Relaxed structures from a DFT study of interstitial H at the I2 stacking fault on (0001) in ZnO (P63mc)

They can include metastable forms and reference structures, such as a clean host or a free molecule. Learned potentials proposed many of the starting structures, and made any amorphous part.

A guest at one site (HO120Zn120, charge +1), relaxed in r2SCAN:
241
Lattice="9.7068 -5.6042 0 0 11.2085 0 -1.6178 -0.934 26.0828" pbc="T T T"
H 0.002 0.002 1.218
O 4.855 -2.8 1.957
O 8.09 -2.801 1.954
O 3.236 0.003 1.954
O 6.472 0.002 1.953
O 1.619 2.803 1.954
O 4.854 2.804 1.957
O 8.091 2.805 1.954
O 0.001 5.607 1.957
O 3.237 5.606 1.953
O 6.473 5.607 1.954
O 1.618 8.409 1.954
O 0.001 0.002 2.183
Zn 6.468 -3.732 2.604
Zn 4.866 -0.934 2.598
Zn 8.086 -0.921 2.598
Zn 3.241 1.873 2.604
Zn 6.465 1.861 2.598
Zn 1.623 4.683 2.598
Zn 4.843 4.671 2.598
Zn 0.001 7.47 2.604
Zn 3.244 7.466 2.598
Zn 1.728 -0.995 2.679
Zn 0.001 1.996 2.679
Zn 7.981 4.61 2.678
O 6.473 -3.734 4.572
O 1.624 -0.935 4.615
O 4.852 -0.93 4.567
O 8.09 -0.935 4.567
O 0.001 1.876 4.615
O 3.237 1.87 4.572
O 6.475 1.871 4.567
O 1.62 4.67 4.567
O 4.857 4.674 4.567
O 8.085 4.67 4.614
O 0.001 7.475 4.572
O 3.234 7.476 4.567
Zn 4.851 -2.798 5.213
Zn 8.076 -2.792 5.238
Zn 0.001 0.002 5.244
Zn 3.251 0.011 5.238
Zn 6.473 0.002 5.213
Zn 1.634 2.812 5.238
Zn 4.858 2.806 5.213
Zn 8.091 2.788 5.238
Zn 0.001 5.603 5.213
Zn 3.237 5.607 5.213
Zn 6.459 5.615 5.238
Zn 1.619 8.392 5.238
O 4.854 -2.8 7.182
O 8.087 -2.798 7.199
O 0.001 0.002 7.205
O 3.24 0.004 7.199
O 6.473 0.002 7.181
O 1.622 2.806 7.199
O 4.855 2.805 7.182
O 8.09 2.801 7.199
O 0.001 5.606 7.182
O 3.237 5.607 7.181
O 6.47 5.608 7.199
O 1.619 8.405 7.199
Zn 6.468 -3.732 7.835
Zn 1.622 -0.933 7.834
Zn 4.859 -0.934 7.83
Zn 8.09 -0.927 7.829
Zn 0.001 1.874 7.835
Zn 3.241 1.873 7.835
Zn 6.468 1.868 7.83
Zn 1.619 4.678 7.83
Zn 4.85 4.67 7.83
Zn 8.087 4.671 7.835
Zn 0.001 7.47 7.835
Zn 3.241 7.472 7.829
O 6.471 -3.733 9.803
O 1.62 -0.931 9.803
O 4.856 -0.932 9.798
O 8.091 -0.931 9.798
O 0.002 1.871 9.803
O 3.24 1.872 9.802
O 6.472 1.869 9.798
O 1.619 4.674 9.798
O 4.854 4.673 9.798
O 8.09 4.672 9.804
O 0.001 7.473 9.803
O 3.237 7.475 9.798
Zn 4.853 -2.799 10.437
Zn 8.09 -2.8 10.434
Zn 0.001 0.002 10.436
Zn 3.239 0.003 10.434
Zn 6.473 0.002 10.435
Zn 1.621 2.806 10.434
Zn 4.857 2.806 10.437
Zn 8.09 2.803 10.436
Zn 0.001 5.605 10.437
Zn 3.237 5.608 10.435
Zn 6.471 5.606 10.436
Zn 1.619 8.408 10.434
O 4.852 -2.8 12.414
O 8.09 -2.803 12.412
O 0.001 0.002 12.414
O 3.238 0.005 12.412
O 6.474 0.001 12.412
O 1.622 2.804 12.412
O 4.858 2.806 12.414
O 8.09 2.804 12.414
O 0 5.604 12.414
O 3.236 5.609 12.412
O 6.472 5.607 12.414
O 1.616 8.41 12.412
Zn 8.09 -4.67 13.045
Zn 3.234 -1.864 13.039
Zn 6.472 -1.868 13.039
Zn 1.619 0.936 13.043
Zn 4.857 0.937 13.039
Zn 8.09 0.937 13.044
Zn 0.002 3.735 13.039
Zn 3.239 3.74 13.039
Zn 6.475 3.74 13.047
Zn 1.616 6.541 13.039
Zn 4.855 6.54 13.044
Zn -0.001 9.343 13.045
O 8.09 -4.672 15.028
O 3.233 -1.863 15.021
O 6.472 -1.87 15.021
O 1.616 0.935 15.026
O 4.859 0.938 15.021
O 8.09 0.939 15.027
O 0.001 3.733 15.021
O 3.24 3.741 15.021
O 6.476 3.741 15.029
O 1.615 6.542 15.021
O 4.857 6.539 15.027
O -0.003 9.345 15.028
Zn 4.854 -0.932 15.635
Zn 8.09 -0.933 15.634
Zn 3.237 1.871 15.634
Zn 1.619 4.672 15.635
Zn 3.236 7.475 15.634
Zn 6.475 -3.736 15.65
Zn 1.615 -0.933 15.65
Zn -0.002 1.868 15.65
Zn 6.473 1.874 15.651
Zn 4.858 4.671 15.651
Zn 8.09 4.673 15.662
Zn 0.001 7.478 15.65
O 6.48 -3.737 17.634
O 1.612 -0.937 17.634
O 4.854 -0.932 17.615
O 8.09 -0.932 17.613
O -0.007 1.867 17.634
O 3.236 1.87 17.613
O 6.471 1.878 17.634
O 1.619 4.672 17.615
O 4.861 4.667 17.634
O 8.09 4.672 17.647
O 0.002 7.482 17.634
O 3.237 7.474 17.613
Zn 3.24 -1.869 18.23
Zn 6.473 -1.861 18.23
Zn 1.622 0.938 18.228
Zn 4.85 0.934 18.23
Zn 8.09 0.932 18.228
Zn 0 3.743 18.23
Zn 3.233 3.735 18.23
Zn 1.623 6.539 18.23
Zn 4.851 6.542 18.228
Zn 8.09 -4.671 18.268
Zn 6.475 3.74 18.268
Zn -0.002 9.344 18.268
O 3.243 -1.87 20.212
O 6.473 -1.858 20.213
O 1.627 0.941 20.211
O 4.847 0.933 20.212
O 8.09 0.926 20.211
O 0.001 3.746 20.212
O 3.23 3.734 20.212
O 1.626 6.537 20.213
O 4.846 6.545 20.211
O 8.09 -4.677 20.268
O 6.48 3.743 20.268
O -0.007 9.347 20.268
Zn 6.452 -3.721 20.814
Zn 1.64 -0.921 20.814
Zn 4.854 -0.932 20.835
Zn 8.09 -0.937 20.841
Zn 6.471 1.846 20.814
Zn 0.021 1.884 20.814
Zn 3.241 1.873 20.841
Zn 1.619 4.672 20.835
Zn 4.833 4.683 20.814
Zn 0.003 7.451 20.814
Zn 3.232 7.477 20.841
Zn 8.09 4.672 20.894
O 6.437 -3.712 22.802
O 1.655 -0.913 22.802
O 4.854 -0.932 22.818
O 8.09 -0.943 22.823
O 6.47 1.829 22.802
O 0.036 1.893 22.802
O 3.246 1.876 22.824
O 1.619 4.672 22.818
O 4.817 4.691 22.802
O 0.003 7.433 22.802
O 3.227 7.48 22.823
O 8.09 4.672 22.961
Zn 8.09 -4.544 23.344
Zn 6.364 3.676 23.344
Zn 0.109 9.28 23.344
Zn 3.255 -1.868 23.455
Zn 6.465 -1.849 23.455
Zn 1.633 0.944 23.45
Zn 4.843 0.922 23.455
Zn 8.09 0.92 23.45
Zn 3.218 3.736 23.455
Zn 0.008 3.755 23.455
Zn 1.63 6.526 23.455
Zn 4.84 6.549 23.45
Zn 8.09 4.672 25.222
O 8.09 -4.632 25.377
O 3.237 -1.867 25.432
O 6.473 -1.865 25.432
O 1.615 0.934 25.429
O 4.853 0.937 25.432
O 8.09 0.941 25.429
O 0 3.739 25.432
O 3.237 3.737 25.432
O 6.441 3.72 25.377
O 1.62 6.541 25.432
O 4.858 6.538 25.429
O 0.032 9.324 25.377
Zn 3.237 -3.734 26.065
Zn 6.465 -3.73 26.062
Zn 1.626 -0.928 26.063
Zn 4.854 -0.932 26.062
Zn 0.008 1.874 26.062
Zn 3.236 1.87 26.065
Zn 6.472 1.862 26.062
Zn -1.617 4.673 26.065
Zn 1.619 4.672 26.062
Zn 4.847 4.677 26.062
Zn 0.001 7.466 26.063

A guest at one site (HO120Zn120, charge +1), relaxed in r2SCAN:
241
Lattice="9.7068 -5.6042 0 0 11.2085 0 -1.6178 -0.934 26.0828" pbc="T T T"
O 0.197 0.115 1.825
O 8.081 -2.818 1.948
O 3.266 0.011 1.943
O 6.468 -0.048 1.933
O 1.641 2.825 1.943
O 3.191 5.628 1.933
O 1.599 8.41 1.948
O 4.849 -2.821 1.953
O 4.865 2.811 1.962
O 8.057 2.773 1.966
H 9.08 5.239 1.962
O -0.02 5.612 1.953
O 6.428 5.593 1.965
Zn 6.465 -3.733 2.604
Zn 1.731 -0.977 2.612
Zn 4.858 -0.963 2.588
Zn 8.088 -0.945 2.589
Zn 6.417 1.766 2.583
Zn 3.239 1.872 2.588
Zn 0.018 1.988 2.611
Zn 1.594 4.69 2.588
Zn 4.736 4.676 2.584
Zn -0.002 7.468 2.604
Zn 3.225 7.479 2.589
Zn 7.496 4.33 2.882
O 6.464 -3.738 4.573
O 1.604 -0.935 4.558
O 4.844 -0.933 4.56
O 8.082 -0.939 4.562
O -0.01 1.859 4.557
O 3.231 1.867 4.56
O 6.472 1.871 4.556
O 1.613 4.664 4.56
O 4.855 4.671 4.556
O -0.006 7.469 4.573
O 3.227 7.471 4.562
O 8.041 4.644 4.656
Zn 4.84 -2.797 5.211
Zn 8.081 -2.801 5.219
Zn -0.008 -0.003 5.205
Zn 3.231 0.003 5.213
Zn 6.463 -0.009 5.212
Zn 1.617 2.799 5.213
Zn 4.846 2.799 5.212
Zn -0.004 5.593 5.211
Zn 3.222 5.604 5.212
Zn 1.613 8.401 5.219
Zn 8.095 2.736 5.289
Zn 6.416 5.645 5.289
O 4.846 -2.803 7.177
O 8.083 -2.805 7.181
O -0.012 -0.006 7.168
O 3.225 -0.002 7.176
O 6.463 -0.001 7.176
O 1.609 2.797 7.175
O 4.848 2.8 7.176
O 8.083 2.79 7.228
O -0.006 5.601 7.177
O 3.229 5.601 7.176
O 6.456 5.608 7.228
O 1.611 8.404 7.181
Zn 6.463 -3.721 7.846
Zn 1.608 -0.935 7.825
Zn 4.844 -0.935 7.824
Zn 8.083 -0.934 7.826
Zn -0.007 1.862 7.825
Zn 3.227 1.865 7.823
Zn 6.451 1.858 7.845
Zn 1.61 4.665 7.824
Zn 4.833 4.66 7.845
Zn 8.085 4.669 7.841
Zn 0.008 7.46 7.846
Zn 3.231 7.469 7.826
O 6.467 -3.733 9.806
O 1.613 -0.933 9.79
O 4.848 -0.935 9.789
O 8.085 -0.935 9.791
O -0.003 1.866 9.79
O 3.232 1.868 9.789
O 6.463 1.865 9.806
O 1.613 4.669 9.789
O 4.845 4.668 9.806
O 8.086 4.67 9.804
O -0.001 7.469 9.806
O 3.231 7.472 9.791
Zn 4.846 -2.8 10.44
Zn 8.089 -2.802 10.439
Zn -0.002 0 10.44
Zn 3.231 0 10.433
Zn 6.467 -0.006 10.439
Zn 1.614 2.801 10.433
Zn 4.845 2.799 10.445
Zn 8.085 2.8 10.439
Zn -0.004 5.599 10.44
Zn 3.227 5.606 10.439
Zn 6.466 5.604 10.439
Zn 1.617 8.409 10.439
O 4.851 -2.8 12.412
O 8.09 -2.802 12.411
O 0 0.002 12.412
O 3.235 0.002 12.406
O 6.471 -0.002 12.411
O 1.618 2.803 12.406
O 4.852 2.803 12.416
O 8.088 2.803 12.413
O -0.001 5.604 12.412
O 3.232 5.607 12.411
O 6.47 5.605 12.413
O 1.617 8.41 12.411
Zn 8.088 -4.67 13.048
Zn 3.234 -1.864 13.048
Zn 6.471 -1.87 13.047
Zn 1.619 0.936 13.047
Zn 4.853 0.933 13.047
Zn 8.088 0.935 13.048
Zn 0.001 3.736 13.048
Zn 3.234 3.739 13.047
Zn 6.471 3.737 13.049
Zn 1.615 6.542 13.047
Zn 4.852 6.539 13.048
Zn -0.002 9.342 13.048
O 8.092 -4.668 15.026
O 3.238 -1.864 15.025
O 6.474 -1.867 15.025
O 1.621 0.938 15.024
O 4.857 0.937 15.024
O 8.091 0.938 15.025
O 0.004 3.738 15.025
O 3.238 3.74 15.024
O 6.474 3.74 15.026
O 1.619 6.542 15.025
O 4.856 6.541 15.025
O 0.002 9.344 15.026
Zn 6.474 -3.734 15.654
Zn 1.62 -0.931 15.653
Zn 4.857 -0.931 15.652
Zn 8.092 -0.931 15.65
Zn 0.002 1.871 15.653
Zn 3.24 1.872 15.651
Zn 6.474 1.872 15.654
Zn 1.621 4.674 15.652
Zn 4.857 4.673 15.654
Zn 8.091 4.673 15.657
Zn 0.002 7.476 15.654
Zn 3.238 7.476 15.65
O 6.478 -3.732 17.632
O 1.623 -0.93 17.631
O 4.86 -0.927 17.628
O 8.095 -0.928 17.627
O 0.005 1.873 17.631
O 3.243 1.874 17.628
O 6.476 1.875 17.631
O 1.626 4.675 17.628
O 4.861 4.673 17.631
O 8.094 4.675 17.634
O 0.006 7.478 17.632
O 3.242 7.477 17.627
Zn 3.244 -1.864 18.247
Zn 6.477 -1.862 18.247
Zn 1.626 0.94 18.245
Zn 8.093 0.939 18.249
Zn 0.006 3.743 18.247
Zn 1.625 6.543 18.247
Zn 4.858 6.542 18.249
Zn 8.095 -4.666 18.255
Zn 4.86 0.94 18.252
Zn 3.242 3.741 18.252
Zn 6.477 3.741 18.259
Zn 0.005 9.346 18.255
O 8.099 -4.664 20.239
O 3.25 -1.863 20.228
O 6.48 -1.859 20.228
O 1.632 0.944 20.225
O 4.863 0.942 20.233
O 8.094 0.941 20.229
O 0.01 3.748 20.228
O 3.247 3.743 20.233
O 6.482 3.744 20.242
O 1.629 6.544 20.228
O 4.861 6.541 20.229
O 0.009 9.348 20.239
Zn 6.474 -3.727 20.837
Zn 1.634 -0.924 20.835
Zn 4.864 -0.926 20.847
Zn 8.098 -0.926 20.845
Zn 0.016 1.88 20.835
Zn 1.629 4.677 20.847
Zn 0.008 7.473 20.837
Zn 3.245 7.478 20.845
Zn 3.247 1.876 20.851
Zn 6.48 1.873 20.853
Zn 4.861 4.677 20.853
Zn 8.099 4.677 20.857
O 6.47 -3.723 22.822
O 1.643 -0.919 22.819
O 4.867 -0.922 22.832
O 8.099 -0.924 22.829
O 0.024 1.885 22.819
O 3.25 1.878 22.836
O 6.482 1.877 22.841
O 1.634 4.678 22.832
O 4.865 4.677 22.841
O 0.009 7.467 22.822
O 3.248 7.478 22.829
O 8.105 4.681 22.855
Zn 8.102 -4.632 23.402
Zn 3.252 -1.863 23.439
Zn 6.483 -1.858 23.442
Zn 1.632 0.944 23.443
Zn 6.476 3.74 23.442
Zn 0.011 3.75 23.439
Zn 1.632 6.546 23.442
Zn 0.039 9.335 23.402
Zn 4.863 0.941 23.451
Zn 8.099 0.939 23.45
Zn 3.245 3.743 23.451
Zn 4.862 6.547 23.45
O 8.107 -4.616 25.396
O 3.255 -1.871 25.424
O 6.486 -1.862 25.427
O 1.63 0.942 25.432
O 4.865 0.944 25.443
O 8.092 0.949 25.441
O 3.249 3.743 25.443
O 0.006 3.757 25.424
O 1.629 6.55 25.427
O 4.866 6.536 25.441
O 0.055 9.331 25.396
O 6.503 3.756 25.455
Zn -1.546 -0.891 25.829
Zn 6.477 -3.724 26.043
Zn 1.653 -0.926 26.04
Zn 4.868 -0.934 26.03
Zn 0.023 1.896 26.04
Zn 6.479 1.88 26.047
Zn 1.623 4.685 26.03
Zn 4.867 4.673 26.047
Zn 0.012 7.474 26.043
Zn 3.247 -3.734 26.05
Zn 3.244 1.875 26.052
Zn -1.611 4.681 26.05

A guest at one site (HO120Zn120, charge +1), relaxed in r2SCAN:
241
Lattice="9.7068 -5.6042 0 0 11.2085 0 -1.6178 -0.934 26.0828" pbc="T T T"
O 4.854 -2.8 1.961
O 8.091 -2.803 1.961
O 0.001 0 1.965
O 3.236 0.007 1.985
O 6.472 0 1.965
O 1.625 2.799 1.985
O 4.848 2.799 1.985
O 8.088 2.802 1.961
O 0.002 5.604 1.961
O 3.236 5.604 1.966
O 6.47 5.604 1.961
O 1.618 8.408 1.961
Zn 6.472 -3.736 2.572
Zn 1.615 -0.936 2.579
Zn 4.858 -0.936 2.579
Zn 8.091 -0.935 2.573
Zn -0.003 1.867 2.579
Zn 3.236 1.868 2.618
Zn 6.476 1.867 2.579
Zn 1.618 4.675 2.579
Zn 4.854 4.675 2.579
Zn 8.088 4.67 2.573
Zn 0.001 7.473 2.572
Zn 3.236 7.474 2.573
O 6.472 -3.736 4.556
O 1.615 -0.938 4.569
O 4.858 -0.938 4.569
O 8.091 -0.934 4.557
O -0.005 1.867 4.569
O 3.236 1.869 4.631
O 6.477 1.867 4.569
O 1.617 4.676 4.569
O 4.856 4.676 4.569
O 8.089 4.67 4.557
O 0.001 7.473 4.556
O 3.236 7.474 4.557
Zn 4.855 -2.811 5.175
Zn 8.081 -2.798 5.175
Zn -0.006 -0.003 5.176
Zn 3.236 -0.034 5.168
Zn 6.478 -0.003 5.176
Zn 1.589 2.82 5.168
Zn 4.884 2.82 5.168
Zn 8.098 2.806 5.175
Zn -0.007 5.61 5.175
Zn 3.236 5.612 5.176
Zn 6.48 5.61 5.175
Zn 1.617 8.397 5.175
O 4.852 -2.809 7.158
O 8.084 -2.797 7.158
O -0.001 -0.001 7.16
O 3.236 -0.013 7.196
O 6.474 -0.001 7.16
O 1.607 2.809 7.196
O 4.866 2.809 7.196
O 8.095 2.808 7.158
O -0.006 5.607 7.158
O 3.236 5.607 7.16
O 6.479 5.607 7.158
O 1.62 8.4 7.158
Zn 3.236 1.869 7.501
Zn 6.472 -3.736 7.782
Zn 1.594 -0.953 7.781
Zn 4.879 -0.953 7.781
Zn 8.092 -0.935 7.791
Zn -0.029 1.857 7.781
Zn 6.501 1.857 7.781
Zn 1.614 4.702 7.781
Zn 4.859 4.702 7.781
Zn 8.087 4.669 7.791
Zn 0.001 7.473 7.782
Zn 3.236 7.475 7.791
O 6.472 -3.736 9.761
O 1.589 -0.957 9.76
O 4.884 -0.957 9.76
O 8.096 -0.937 9.769
O -0.034 1.854 9.76
O 6.507 1.854 9.76
O 1.614 4.708 9.76
O 4.859 4.708 9.76
O 8.084 4.667 9.769
O 0.001 7.473 9.761
O 3.236 7.479 9.769
O 3.236 1.869 10.145
Zn 4.863 -2.83 10.418
Zn 8.061 -2.795 10.418
Zn 3.236 -0.209 10.412
Zn -0.012 -0.007 10.419
Zn 6.485 -0.007 10.419
Zn 8.118 2.809 10.418
Zn 1.437 2.907 10.412
Zn 5.035 2.907 10.412
Zn -0.019 5.626 10.418
Zn 3.236 5.619 10.419
Zn 6.492 5.626 10.418
Zn 1.61 8.379 10.418
H 3.236 1.869 11.123
O 4.854 -2.797 12.391
O 8.094 -2.804 12.39
O -0.005 -0.003 12.389
O 3.236 0.007 12.381
O 6.477 -0.003 12.389
O 1.625 2.799 12.381
O 4.848 2.799 12.381
O 8.085 2.801 12.391
O 0.005 5.602 12.39
O 3.236 5.611 12.389
O 6.468 5.602 12.39
O 1.619 8.412 12.39
Zn 8.085 -4.671 13.041
Zn 6.475 -1.871 13.041
Zn 8.094 0.933 13.042
Zn 1.617 6.543 13.041
Zn 4.855 6.543 13.042
Zn -0.003 9.338 13.041
Zn 3.236 -1.871 13.051
Zn 1.6 0.924 13.052
Zn 4.873 0.924 13.052
Zn -0.002 3.738 13.051
Zn 6.475 3.738 13.051
Zn 3.236 3.758 13.052
O 8.089 -4.671 15.011
O 3.236 -1.866 15.015
O 6.473 -1.868 15.011
O 1.618 0.934 15.013
O 4.854 0.934 15.013
O 8.09 0.934 15.011
O 0.002 3.736 15.015
O 3.236 3.737 15.013
O 6.47 3.735 15.015
O 1.619 6.539 15.011
O 4.854 6.539 15.011
O 0 9.341 15.011
Zn 6.472 -3.736 15.657
Zn 1.616 -0.936 15.66
Zn 4.856 -0.936 15.66
Zn 8.089 -0.934 15.658
Zn -0.002 1.867 15.66
Zn 3.236 1.868 15.658
Zn 6.474 1.867 15.661
Zn 1.618 4.674 15.66
Zn 4.854 4.673 15.661
Zn 8.09 4.671 15.658
Zn 0.001 7.473 15.657
Zn 3.236 7.472 15.658
O 6.472 -3.736 17.625
O 1.618 -0.934 17.626
O 4.854 -0.934 17.626
O 8.09 -0.934 17.626
O 0 1.868 17.626
O 3.236 1.868 17.624
O 6.472 1.868 17.627
O 1.619 4.671 17.626
O 4.854 4.671 17.627
O 8.089 4.67 17.625
O 0.001 7.473 17.625
O 3.236 7.473 17.626
Zn 8.089 -4.67 18.264
Zn 3.236 -1.868 18.264
Zn 6.472 -1.868 18.265
Zn 1.618 0.934 18.265
Zn 4.853 0.934 18.265
Zn 8.09 0.934 18.265
Zn 0.001 3.736 18.264
Zn 3.236 3.736 18.265
Zn 6.472 3.737 18.265
Zn 1.618 6.539 18.265
Zn 4.854 6.539 18.265
Zn 0 9.34 18.264
O 8.09 -4.67 20.235
O 3.236 -1.867 20.235
O 6.472 -1.868 20.236
O 1.619 0.934 20.235
O 4.853 0.935 20.236
O 8.09 0.934 20.236
O 0.001 3.736 20.235
O 3.236 3.736 20.236
O 6.472 3.737 20.236
O 1.619 6.538 20.236
O 4.854 6.539 20.236
O 0.001 9.341 20.235
Zn 6.473 -3.736 20.867
Zn 1.618 -0.933 20.868
Zn 4.854 -0.933 20.868
Zn 8.09 -0.934 20.867
Zn 0.001 1.868 20.868
Zn 3.236 1.868 20.869
Zn 6.471 1.868 20.867
Zn 1.619 4.67 20.868
Zn 4.854 4.67 20.867
Zn 8.09 4.671 20.868
Zn 0.001 7.473 20.867
Zn 3.236 7.473 20.867
O 6.473 -3.737 22.843
O 1.618 -0.932 22.843
O 4.853 -0.933 22.844
O 8.091 -0.935 22.843
O 0.002 1.867 22.843
O 3.235 1.867 22.844
O 6.47 1.868 22.843
O 1.618 4.669 22.844
O 4.853 4.669 22.843
O 8.091 4.671 22.844
O 0.001 7.474 22.843
O 3.236 7.474 22.843
Zn 8.092 -4.669 23.47
Zn 3.235 -1.866 23.47
Zn 6.471 -1.868 23.465
Zn 1.618 0.934 23.474
Zn 4.852 0.935 23.47
Zn 8.09 0.934 23.465
Zn 0.001 3.734 23.47
Zn 3.236 3.734 23.47
Zn 6.472 3.737 23.465
Zn 1.618 6.538 23.465
Zn 4.854 6.538 23.465
Zn 0.002 9.342 23.47
O 6.47 -1.867 25.445
O 8.09 0.934 25.444
O 6.473 3.737 25.445
O 1.618 6.537 25.445
O 4.854 6.539 25.444
O 8.094 -4.668 25.45
O 3.233 -1.865 25.45
O 1.618 0.934 25.454
O 4.85 0.936 25.45
O 0.001 3.732 25.45
O 3.236 3.732 25.45
O 0.004 9.343 25.45
Zn 3.236 -3.736 26.061
Zn 6.472 -3.736 26.061
Zn -1.617 -0.933 26.064
Zn 1.618 -0.931 26.08
Zn 4.853 -0.933 26.064
Zn 0.003 1.867 26.08
Zn 3.234 1.867 26.08
Zn 6.472 1.868 26.061
Zn -1.617 4.67 26.061
Zn 1.618 4.67 26.064
Zn 4.854 4.67 26.061
Zn 0.001 7.473 26.061
